Relaxed structures from a DFT study of Si on Cu's site at the top of the slip by 1/2[1-10] on (110) in Cu (Fm-3m)

They can include metastable forms and reference structures, such as a clean host or a free molecule. Learned potentials proposed many of the starting structures, and made any amorphous part.

A guest at one site (Cu135Si), relaxed in r2SCAN with the slip held:
136
Lattice="5.0568 -7.1514 0 5.0568 7.1514 0 0 -1.7878 21.5596" pbc="T T T"
Cu 3.794 -5.363 0.712
Cu 6.32 -5.363 0.712
Cu 1.264 -1.788 0.714
Cu 3.791 -1.786 0.714
Cu 6.322 -1.786 0.714
Cu 8.85 -1.788 0.714
Cu 3.791 1.786 0.716
Cu 6.322 1.786 0.716
Cu 5.057 -7.151 1.976
Cu 2.529 -3.576 1.976
Cu 5.057 -3.574 1.976
Cu 7.584 -3.576 1.976
Cu 2.525 0 1.979
Cu 5.057 0 1.98
Cu 7.588 0 1.979
Cu 5.057 3.574 1.979
Cu 3.793 -5.362 3.242
Cu 6.32 -5.362 3.242
Cu 1.263 -1.79 3.243
Cu 3.791 -1.786 3.243
Cu 6.322 -1.786 3.243
Cu 8.85 -1.79 3.243
Cu 3.791 1.786 3.246
Cu 6.323 1.786 3.246
Cu 5.057 -7.152 4.498
Cu 2.529 -3.576 4.503
Cu 5.057 -3.571 4.502
Cu 7.584 -3.576 4.503
Cu 2.526 0 4.506
Cu 5.057 0.001 4.508
Cu 7.587 0 4.506
Cu 5.057 3.571 4.506
Cu 3.79 -5.357 5.772
Cu 6.323 -5.357 5.772
Cu 1.267 -1.796 5.772
Cu 3.794 -1.79 5.776
Cu 6.32 -1.79 5.776
Cu 8.847 -1.796 5.772
Cu 3.793 1.791 5.778
Cu 6.32 1.791 5.778
Cu 5.057 -7.153 6.985
Cu 2.528 -3.575 7.026
Cu 5.057 -3.579 7.026
Cu 7.585 -3.575 7.026
Cu 2.536 0 7.017
Cu 5.057 0.002 7.023
Cu 7.578 0 7.017
Cu 5.057 3.578 7.03
Cu 3.795 -5.367 8.342
Cu 6.318 -5.367 8.342
Cu 1.261 -1.786 8.343
Cu 3.793 -1.788 8.332
Cu 6.32 -1.788 8.332
Cu 8.853 -1.786 8.343
Cu 3.793 1.789 8.335
Cu 6.32 1.789 8.335
Si 5.057 -7.15 9.369
Cu 2.53 -3.575 9.486
Cu 5.057 -3.563 9.508
Cu 7.583 -3.575 9.486
Cu 2.514 -0.001 9.498
Cu 5.057 0 9.491
Cu 7.6 -0.001 9.498
Cu 5.057 3.562 9.515
Cu 5.057 -5.444 10.912
Cu 5.057 5.449 10.911
Cu 2.559 -1.794 10.987
Cu 5.057 -1.779 10.992
Cu 7.554 -1.794 10.987
Cu 2.561 1.793 10.986
Cu 5.057 1.775 10.997
Cu 7.552 1.793 10.986
Cu 3.805 -3.607 12.111
Cu 6.308 -3.607 12.111
Cu 3.807 3.607 12.113
Cu 6.307 3.607 12.113
Cu 1.286 0.002 12.157
Cu 3.797 -0.002 12.156
Cu 6.316 -0.002 12.156
Cu 8.827 0.002 12.157
Cu 5.057 -5.368 13.426
Cu 2.534 -1.799 13.444
Cu 5.057 -1.803 13.448
Cu 7.58 -1.799 13.444
Cu 2.535 1.799 13.442
Cu 5.057 1.801 13.45
Cu 7.579 1.799 13.442
Cu 5.057 5.371 13.426
Cu 3.792 -3.58 14.685
Cu 6.321 -3.58 14.685
Cu 1.268 0.001 14.687
Cu 3.794 -0.001 14.693
Cu 6.319 -0.001 14.693
Cu 8.846 0.001 14.687
Cu 3.794 3.58 14.687
Cu 6.32 3.58 14.687
Cu 5.057 -5.365 15.948
Cu 2.529 -1.788 15.957
Cu 5.057 -1.791 15.958
Cu 7.585 -1.788 15.957
Cu 2.53 1.789 15.957
Cu 5.057 1.789 15.96
Cu 7.583 1.789 15.957
Cu 5.057 5.366 15.95
Cu 3.792 -3.577 17.215
Cu 6.322 -3.577 17.215
Cu 1.264 0 17.215
Cu 3.792 -0.001 17.219
Cu 6.321 -0.001 17.219
Cu 8.85 0 17.215
Cu 3.793 3.578 17.217
Cu 6.32 3.578 17.217
Cu 5.057 -5.363 18.478
Cu 2.526 -1.788 18.481
Cu 5.057 -1.789 18.482
Cu 7.587 -1.788 18.481
Cu 2.528 1.787 18.481
Cu 5.057 1.788 18.482
Cu 7.585 1.787 18.481
Cu 5.057 5.365 18.48
Cu 3.791 -3.575 19.744
Cu 6.322 -3.575 19.744
Cu 1.264 0 19.745
Cu 3.792 -0.001 19.747
Cu 6.322 -0.001 19.747
Cu 8.85 0 19.745
Cu 3.793 3.575 19.747
Cu 6.32 3.575 19.747
Cu 5.057 -5.362 21.006
Cu 2.527 -1.788 21.009
Cu 5.057 -1.788 21.01
Cu 7.587 -1.788 21.009
Cu 2.528 1.788 21.008
Cu 5.057 1.786 21.011
Cu 7.586 1.788 21.008
Cu 5.057 5.364 21.009

A guest at one site (Cu135Si), relaxed in r2SCAN with the slip held:
136
Lattice="5.0568 -7.1514 0 5.0568 7.1514 0 0 -1.7878 21.5596" pbc="T T T"
Cu 3.795 -5.363 0.71
Cu 6.321 -5.364 0.715
Cu 1.264 -1.79 0.713
Cu 3.793 -1.788 0.712
Cu 6.321 -1.786 0.709
Cu 8.849 -1.788 0.712
Cu 3.79 1.788 0.71
Cu 6.321 1.788 0.714
Cu 5.058 -7.152 1.977
Cu 2.531 -3.577 1.977
Cu 5.058 -3.575 1.976
Cu 7.584 -3.575 1.976
Cu 2.527 -0.001 1.977
Cu 5.055 0.001 1.975
Cu 7.587 0.001 1.975
Cu 5.054 3.575 1.977
Cu 3.795 -5.363 3.236
Cu 6.321 -5.364 3.246
Cu 1.264 -1.79 3.239
Cu 3.793 -1.788 3.242
Cu 6.321 -1.785 3.235
Cu 8.849 -1.788 3.242
Cu 3.791 1.788 3.236
Cu 6.321 1.789 3.243
Cu 5.057 -7.156 4.501
Cu 2.527 -3.572 4.503
Cu 5.057 -3.572 4.501
Cu 7.585 -3.572 4.501
Cu 2.528 -0.005 4.501
Cu 5.058 -0.003 4.502
Cu 7.584 -0.003 4.502
Cu 5.058 3.579 4.503
Cu 3.78 -5.363 5.752
Cu 6.321 -5.365 5.774
Cu 1.264 -1.791 5.776
Cu 3.793 -1.788 5.78
Cu 6.321 -1.787 5.771
Cu 8.849 -1.788 5.78
Cu 3.805 1.788 5.752
Cu 6.321 1.789 5.777
Cu 5.06 -7.154 7.013
Cu 2.529 -3.571 7.025
Cu 5.059 -3.574 7.015
Cu 7.583 -3.574 7.015
Cu 2.526 -0.003 7.013
Cu 5.055 -0.004 7.022
Cu 7.587 -0.004 7.022
Cu 5.056 3.581 7.025
Cu 3.794 -5.363 8.312
Si 6.321 -5.363 8.286
Cu 3.793 -1.788 8.349
Cu 6.321 -1.777 8.345
Cu 8.849 -1.788 8.349
Cu 3.791 1.788 8.312
Cu 6.321 1.789 8.332
Cu 1.264 -1.8 8.352
Cu 5.075 -7.111 9.472
Cu 2.539 -3.584 9.497
Cu 5.076 -3.615 9.475
Cu 7.566 -3.615 9.475
Cu 2.51 0.041 9.472
Cu 5.048 0.007 9.492
Cu 7.594 0.007 9.492
Cu 5.046 3.567 9.497
Cu 5.044 -5.364 11.021
Cu 2.527 -1.766 10.956
Cu 5.058 -1.807 10.955
Cu 7.584 -1.807 10.955
Cu 2.541 1.787 11.021
Cu 5.063 1.785 10.989
Cu 7.579 1.785 10.989
Cu 5.059 5.386 10.956
Cu 3.784 -3.566 12.13
Cu 6.321 -3.571 12.143
Cu 1.264 -0.002 12.145
Cu 3.8 -0.01 12.135
Cu 6.321 -0.016 12.127
Cu 8.842 -0.01 12.135
Cu 3.801 3.586 12.13
Cu 6.321 3.589 12.125
Cu 2.528 -1.789 13.441
Cu 5.056 -1.788 13.439
Cu 7.586 -1.788 13.439
Cu 5.058 1.788 13.444
Cu 7.584 1.788 13.444
Cu 5.057 5.362 13.441
Cu 5.055 -5.362 13.458
Cu 2.53 1.789 13.458
Cu 3.792 -3.574 14.688
Cu 6.321 -3.572 14.691
Cu 1.264 -0.004 14.692
Cu 3.792 -0.001 14.689
Cu 6.321 -0.001 14.685
Cu 8.85 -0.001 14.689
Cu 3.793 3.577 14.688
Cu 6.321 3.575 14.687
Cu 5.058 -5.363 15.961
Cu 2.528 -1.789 15.959
Cu 5.056 -1.787 15.957
Cu 7.586 -1.787 15.957
Cu 2.527 1.788 15.961
Cu 5.056 1.787 15.957
Cu 7.586 1.787 15.957
Cu 5.057 5.362 15.959
Cu 3.793 -3.576 17.216
Cu 6.321 -3.573 17.217
Cu 1.264 -0.001 17.219
Cu 3.791 0 17.216
Cu 6.321 0.001 17.215
Cu 8.851 0 17.216
Cu 3.792 3.575 17.216
Cu 6.321 3.574 17.217
Cu 5.058 -5.363 18.482
Cu 2.528 -1.789 18.483
Cu 5.055 -1.786 18.481
Cu 7.587 -1.786 18.481
Cu 2.527 1.788 18.482
Cu 5.055 1.787 18.481
Cu 7.587 1.787 18.481
Cu 5.058 5.362 18.483
Cu 3.793 -3.576 19.744
Cu 6.321 -3.574 19.742
Cu 1.264 -0.001 19.747
Cu 3.79 0.001 19.745
Cu 6.321 0.001 19.744
Cu 8.852 0.001 19.745
Cu 3.792 3.575 19.744
Cu 6.321 3.573 19.746
Cu 5.058 -5.363 21.01
Cu 2.528 -1.789 21.01
Cu 5.056 -1.786 21.008
Cu 7.586 -1.786 21.008
Cu 2.527 1.788 21.01
Cu 5.055 1.787 21.009
Cu 7.587 1.787 21.009
Cu 5.058 5.363 21.01

A guest at one site (Cu135Si), relaxed in r2SCAN with the slip held:
136
Lattice="5.0568 -7.1514 0 5.0568 7.1514 0 0 -1.7878 21.5596" pbc="T T T"
Cu 3.793 -5.364 0.713
Cu 6.32 -5.364 0.713
Cu 1.264 -1.788 0.714
Cu 3.792 -1.787 0.71
Cu 6.322 -1.787 0.71
Cu 8.85 -1.788 0.714
Cu 3.79 1.787 0.713
Cu 6.323 1.787 0.713
Cu 5.057 -7.151 1.988
Cu 2.529 -3.576 1.977
Cu 5.057 -3.576 1.971
Cu 7.584 -3.576 1.977
Cu 2.527 0 1.973
Cu 5.057 0 1.975
Cu 7.587 0 1.973
Cu 5.057 3.576 1.973
Cu 3.793 -5.363 3.245
Cu 6.321 -5.363 3.245
Cu 1.264 -1.79 3.245
Cu 3.794 -1.791 3.239
Cu 6.319 -1.791 3.239
Cu 8.85 -1.79 3.245
Cu 3.794 1.792 3.24
Cu 6.319 1.792 3.24
Cu 5.057 -7.152 4.521
Cu 2.529 -3.576 4.508
Cu 5.057 -3.58 4.504
Cu 7.585 -3.576 4.508
Cu 2.541 0.001 4.488
Cu 5.057 0.001 4.503
Cu 7.573 0.001 4.488
Cu 5.057 3.578 4.506
Cu 3.798 -5.372 5.784
Cu 6.316 -5.372 5.784
Cu 1.258 -1.78 5.782
Cu 3.79 -1.786 5.771
Cu 6.324 -1.786 5.771
Cu 8.855 -1.78 5.782
Cu 3.79 1.787 5.773
Cu 6.323 1.787 5.773
Si 5.057 -7.151 7.033
Cu 2.528 -3.576 7.018
Cu 5.057 -3.558 7.019
Cu 7.585 -3.576 7.018
Cu 2.519 0 7.023
Cu 5.057 0 7.018
Cu 7.594 0 7.023
Cu 5.057 3.558 7.022
Cu 3.794 -5.366 8.332
Cu 6.32 -5.366 8.332
Cu 1.263 -1.785 8.329
Cu 3.792 -1.788 8.328
Cu 6.322 -1.788 8.328
Cu 8.85 -1.785 8.329
Cu 3.791 1.787 8.33
Cu 6.322 1.787 8.33
Cu 5.057 -7.15 9.469
Cu 2.528 -3.575 9.48
Cu 5.057 -3.574 9.487
Cu 7.585 -3.575 9.48
Cu 2.545 -0.001 9.506
Cu 5.057 -0.001 9.482
Cu 7.569 -0.001 9.506
Cu 5.057 3.575 9.489
Cu 5.057 -5.365 10.972
Cu 2.526 -1.796 10.979
Cu 5.057 -1.784 10.976
Cu 7.587 -1.796 10.979
Cu 2.526 1.795 10.978
Cu 5.057 1.784 10.977
Cu 7.588 1.795 10.978
Cu 5.057 5.367 10.972
Cu 3.794 -3.574 12.134
Cu 6.32 -3.574 12.134
Cu 1.265 0 12.124
Cu 3.791 0 12.136
Cu 6.323 0 12.136
Cu 8.848 0 12.124
Cu 3.795 3.574 12.135
Cu 6.319 3.574 12.135
Cu 5.057 -5.364 13.437
Cu 2.526 -1.787 13.442
Cu 5.057 -1.786 13.442
Cu 7.588 -1.787 13.442
Cu 2.527 1.788 13.441
Cu 5.057 1.786 13.444
Cu 7.587 1.788 13.441
Cu 5.057 5.363 13.439
Cu 3.792 -3.575 14.687
Cu 6.322 -3.575 14.687
Cu 1.263 0 14.683
Cu 3.791 0 14.689
Cu 6.322 0 14.689
Cu 8.851 0 14.683
Cu 3.793 3.575 14.689
Cu 6.321 3.575 14.689
Cu 5.057 -5.363 15.953
Cu 2.527 -1.787 15.955
Cu 5.057 -1.787 15.955
Cu 7.587 -1.787 15.955
Cu 2.528 1.787 15.955
Cu 5.057 1.787 15.958
Cu 7.586 1.787 15.955
Cu 5.057 5.364 15.956
Cu 3.791 -3.574 17.215
Cu 6.322 -3.574 17.215
Cu 1.263 0 17.214
Cu 3.791 -0.001 17.217
Cu 6.322 -0.001 17.217
Cu 8.85 0 17.214
Cu 3.793 3.575 17.217
Cu 6.321 3.575 17.217
Cu 5.057 -5.363 18.478
Cu 2.526 -1.787 18.48
Cu 5.057 -1.787 18.479
Cu 7.587 -1.787 18.48
Cu 2.528 1.787 18.48
Cu 5.057 1.787 18.482
Cu 7.586 1.787 18.48
Cu 5.057 5.363 18.483
Cu 3.792 -3.575 19.743
Cu 6.321 -3.575 19.743
Cu 1.263 0 19.744
Cu 3.791 -0.001 19.745
Cu 6.322 -0.001 19.745
Cu 8.851 0 19.744
Cu 3.793 3.576 19.746
Cu 6.32 3.576 19.746
Cu 5.057 -5.363 21.006
Cu 2.527 -1.787 21.006
Cu 5.057 -1.788 21.007
Cu 7.586 -1.787 21.006
Cu 2.528 1.788 21.007
Cu 5.057 1.787 21.008
Cu 7.586 1.788 21.007
Cu 5.057 5.364 21.015

A guest at one site (Cu135Si), relaxed in r2SCAN with the slip held:
136
Lattice="5.0568 -7.1514 0 5.0568 7.1514 0 0 -1.7878 21.5596" pbc="T T T"
Cu 3.801 -5.364 0.714
Si 6.321 -5.363 0.713
Cu 1.264 -1.805 0.716
Cu 3.793 -1.788 0.715
Cu 6.321 -1.77 0.713
Cu 8.849 -1.788 0.715
Cu 3.784 1.788 0.714
Cu 6.321 1.788 0.715
Cu 5.061 -7.144 1.974
Cu 2.531 -3.577 1.981
Cu 5.062 -3.583 1.976
Cu 7.58 -3.583 1.976
Cu 2.524 0.008 1.974
Cu 5.055 0.001 1.98
Cu 7.587 0.001 1.98
Cu 5.054 3.574 1.981
Cu 6.321 -5.362 3.235
Cu 1.264 -1.785 3.247
Cu 3.793 -1.788 3.242
Cu 6.321 -1.79 3.245
Cu 8.849 -1.788 3.242
Cu 6.321 1.787 3.246
Cu 3.781 -5.364 3.263
Cu 3.805 1.787 3.263
Cu 5.057 -7.152 4.505
Cu 2.527 -3.573 4.509
Cu 5.058 -3.574 4.505
Cu 7.584 -3.574 4.505
Cu 2.528 -0.001 4.505
Cu 5.058 -0.004 4.509
Cu 7.584 -0.004 4.509
Cu 5.058 3.578 4.509
Cu 3.794 -5.364 5.78
Cu 6.321 -5.364 5.769
Cu 1.264 -1.789 5.781
Cu 3.792 -1.788 5.776
Cu 6.321 -1.787 5.779
Cu 8.85 -1.788 5.776
Cu 3.791 1.788 5.78
Cu 6.321 1.787 5.777
Cu 5.058 -7.152 7.021
Cu 2.53 -3.576 7.023
Cu 5.058 -3.576 7.02
Cu 7.584 -3.576 7.02
Cu 2.527 0 7.021
Cu 5.054 0.001 7.022
Cu 7.587 0.001 7.022
Cu 5.055 3.575 7.023
Cu 3.794 -5.363 8.333
Cu 6.321 -5.364 8.328
Cu 1.264 -1.788 8.334
Cu 3.792 -1.788 8.333
Cu 6.321 -1.787 8.332
Cu 8.85 -1.788 8.333
Cu 3.791 1.788 8.333
Cu 6.321 1.788 8.331
Cu 5.058 -7.151 9.486
Cu 2.529 -3.576 9.487
Cu 5.058 -3.576 9.485
Cu 7.584 -3.576 9.485
Cu 2.527 0 9.486
Cu 5.055 0.001 9.486
Cu 7.587 0.001 9.486
Cu 5.056 3.575 9.487
Cu 5.057 -5.364 10.975
Cu 2.528 -1.788 10.977
Cu 5.055 -1.787 10.975
Cu 7.587 -1.787 10.975
Cu 2.528 1.787 10.975
Cu 5.056 1.787 10.976
Cu 7.586 1.787 10.976
Cu 5.057 5.364 10.977
Cu 3.793 -3.576 12.13
Cu 6.321 -3.575 12.127
Cu 1.264 0 12.131
Cu 3.791 0 12.13
Cu 6.321 0 12.13
Cu 8.851 0 12.13
Cu 3.792 3.575 12.13
Cu 6.321 3.575 12.131
Cu 5.058 -5.364 13.44
Cu 2.528 -1.788 13.442
Cu 5.056 -1.787 13.439
Cu 7.586 -1.787 13.439
Cu 2.527 1.788 13.44
Cu 5.055 1.787 13.44
Cu 7.587 1.787 13.44
Cu 5.058 5.363 13.442
Cu 3.793 -3.576 14.684
Cu 6.321 -3.575 14.682
Cu 1.264 0 14.688
Cu 3.791 0 14.683
Cu 6.321 0 14.684
Cu 8.851 0 14.683
Cu 3.792 3.575 14.684
Cu 6.321 3.574 14.685
Cu 5.058 -5.363 15.955
Cu 2.528 -1.788 15.955
Cu 5.056 -1.787 15.952
Cu 7.586 -1.787 15.952
Cu 2.527 1.788 15.955
Cu 5.054 1.787 15.953
Cu 7.588 1.787 15.953
Cu 5.058 5.363 15.955
Cu 3.793 -3.576 17.213
Cu 6.321 -3.574 17.208
Cu 1.264 0 17.219
Cu 3.791 0 17.21
Cu 6.321 0.001 17.212
Cu 8.851 0 17.21
Cu 3.792 3.576 17.213
Cu 6.321 3.574 17.21
Cu 5.057 -5.362 18.481
Cu 2.528 -1.79 18.48
Cu 5.058 -1.79 18.477
Cu 7.584 -1.79 18.477
Cu 2.528 1.789 18.481
Cu 5.058 1.791 18.477
Cu 7.584 1.791 18.477
Cu 5.058 5.361 18.48
Cu 3.792 -3.575 19.748
Cu 6.321 -3.578 19.743
Cu 3.804 0 19.727
Cu 6.321 0.001 19.743
Cu 8.838 0 19.727
Cu 3.793 3.576 19.748
Cu 6.321 3.577 19.745
Cu 1.264 -0.001 19.753
Cu 5.061 -5.371 21.015
Cu 2.523 -1.782 21.013
Cu 5.054 -1.786 21.007
Cu 7.588 -1.786 21.007
Cu 2.524 1.781 21.015
Cu 5.055 1.787 21.008
Cu 7.587 1.787 21.008
Cu 5.062 5.37 21.013

A guest at one site (Cu135Si), relaxed in r2SCAN with the slip held:
136
Lattice="5.0568 -7.1514 0 5.0568 7.1514 0 0 -1.7878 21.5596" pbc="T T T"
Cu 3.797 -5.357 0.71
Cu 6.317 -5.357 0.71
Cu 1.267 -1.79 0.718
Cu 3.797 -1.794 0.712
Cu 6.316 -1.794 0.712
Cu 8.847 -1.79 0.718
Cu 3.791 1.789 0.716
Cu 6.323 1.789 0.716
Cu 5.057 -7.149 1.981
Cu 2.517 -3.576 1.997
Cu 5.057 -3.575 1.97
Cu 7.597 -3.576 1.997
Cu 2.528 0 1.977
Cu 5.057 -0.001 1.979
Cu 7.585 0 1.977
Cu 5.057 3.575 1.981
Cu 3.793 -5.364 3.245
Cu 6.321 -5.364 3.245
Cu 1.263 -1.785 3.249
Cu 3.793 -1.786 3.246
Cu 6.32 -1.786 3.246
Cu 8.851 -1.785 3.249
Cu 3.794 1.785 3.248
Cu 6.32 1.785 3.248
Cu 5.057 -7.152 4.511
Cu 2.53 -3.576 4.51
Cu 5.057 -3.576 4.499
Cu 7.584 -3.576 4.51
Cu 2.528 0 4.506
Cu 5.057 0.001 4.509
Cu 7.586 0 4.506
Cu 5.057 3.575 4.508
Cu 3.793 -5.364 5.775
Cu 6.32 -5.364 5.775
Cu 1.265 -1.789 5.777
Cu 3.793 -1.788 5.775
Cu 6.32 -1.788 5.775
Cu 8.848 -1.789 5.777
Cu 3.791 1.789 5.776
Cu 6.323 1.789 5.776
Cu 5.057 -7.152 7.023
Cu 2.53 -3.576 7.022
Cu 5.057 -3.576 7.016
Cu 7.583 -3.576 7.022
Cu 2.528 0 7.022
Cu 5.057 0.001 7.021
Cu 7.586 0 7.022
Cu 5.057 3.575 7.022
Cu 3.793 -5.363 8.33
Cu 6.32 -5.363 8.33
Cu 1.265 -1.788 8.331
Cu 3.793 -1.788 8.329
Cu 6.321 -1.788 8.329
Cu 8.849 -1.788 8.331
Cu 3.791 1.789 8.33
Cu 6.322 1.789 8.33
Cu 5.057 -7.151 9.488
Cu 2.53 -3.576 9.486
Cu 5.057 -3.576 9.484
Cu 7.584 -3.576 9.486
Cu 2.528 0 9.486
Cu 5.057 0 9.484
Cu 7.586 0 9.486
Cu 5.057 3.576 9.487
Cu 5.057 -5.363 10.976
Cu 2.529 -1.788 10.974
Cu 5.057 -1.788 10.973
Cu 7.584 -1.788 10.974
Cu 2.527 1.788 10.974
Cu 5.057 1.788 10.973
Cu 7.587 1.788 10.974
Cu 5.057 5.363 10.976
Cu 3.793 -3.576 12.13
Cu 6.32 -3.576 12.13
Cu 1.264 0 12.131
Cu 3.792 0.001 12.129
Cu 6.321 0.001 12.129
Cu 8.85 0 12.131
Cu 3.791 3.575 12.131
Cu 6.322 3.575 12.131
Cu 5.057 -5.363 13.444
Cu 2.529 -1.788 13.438
Cu 5.057 -1.788 13.437
Cu 7.585 -1.788 13.438
Cu 2.527 1.788 13.438
Cu 5.057 1.788 13.438
Cu 7.587 1.788 13.438
Cu 5.057 5.362 13.44
Cu 3.793 -3.575 14.685
Cu 6.32 -3.575 14.685
Cu 1.263 0 14.685
Cu 3.791 0.001 14.683
Cu 6.322 0.001 14.683
Cu 8.85 0 14.685
Cu 3.791 3.575 14.685
Cu 6.323 3.575 14.685
Cu 5.057 -1.787 15.949
Cu 2.527 1.788 15.95
Cu 7.586 1.788 15.95
Cu 5.057 -5.363 15.961
Cu 2.529 -1.788 15.954
Cu 7.585 -1.788 15.954
Cu 5.057 1.788 15.952
Cu 5.057 5.363 15.951
Cu 3.793 -3.575 17.215
Cu 6.321 -3.575 17.215
Cu 1.264 -0.002 17.214
Cu 3.794 -0.002 17.211
Cu 6.319 -0.002 17.211
Cu 8.85 -0.002 17.214
Cu 3.794 3.579 17.212
Cu 6.32 3.579 17.212
Cu 5.057 -5.364 18.491
Cu 2.528 -1.788 18.483
Cu 5.057 -1.791 18.479
Cu 7.585 -1.788 18.483
Cu 2.54 1.788 18.463
Cu 5.057 1.789 18.479
Cu 7.573 1.788 18.463
Cu 5.057 5.365 18.481
Cu 1.26 0.006 19.748
Cu 3.79 0.002 19.743
Cu 6.323 0.002 19.743
Cu 8.854 0.006 19.748
Cu 3.791 3.575 19.745
Cu 6.323 3.575 19.745
Cu 3.797 -3.583 19.75
Cu 6.317 -3.583 19.75
Si 5.057 -5.364 21.01
Cu 2.528 -1.788 21.01
Cu 5.057 -1.771 21.009
Cu 7.585 -1.788 21.01
Cu 2.52 1.788 21.01
Cu 5.057 1.788 21.01
Cu 7.594 1.788 21.01
Cu 5.057 5.346 21.011
